Relaxed surfaces of VTaC2 (R-3m)

Miller indices refer to the conventional cell with roughly a = 3.0 Å, c = 14.7 Å. A slab's termination, or an adsorbate's site, needn't be the most stable one. Unless it was free, the lattice is the bulk crystal's, which may come from another functional.

A (10-14) slab (14 C, 7 Ta and 7 V atoms), relaxed in PBEsol:
28
Lattice="3.0492 0 0 0 6.0456 0 0 0 27.856" pbc="T T F"
C 0 3.065 7.436
C 0 5.97 7.453
Ta 1.525 1.481 7.577
V 1.525 4.544 7.672
C 1.525 1.459 9.631
C 1.525 4.591 9.595
Ta 0 3.03 9.687
V 0 6.035 9.684
C 0 0.083 11.75
V 1.525 1.537 11.752
C 0 2.993 11.846
Ta 1.525 4.563 11.774
Ta 0 0.053 13.928
C 1.525 1.617 13.884
V 0 3.076 13.928
C 1.525 4.535 13.972
C 0 3.159 16.01
C 0 0.023 16.106
Ta 1.525 1.589 16.082
V 1.525 4.615 16.104
V 0 0.117 18.172
Ta 0 3.122 18.169
C 1.525 4.693 18.225
C 1.525 1.561 18.261
V 1.525 1.608 20.184
Ta 1.525 4.67 20.279
C 0 0.182 20.403
C 0 3.087 20.42
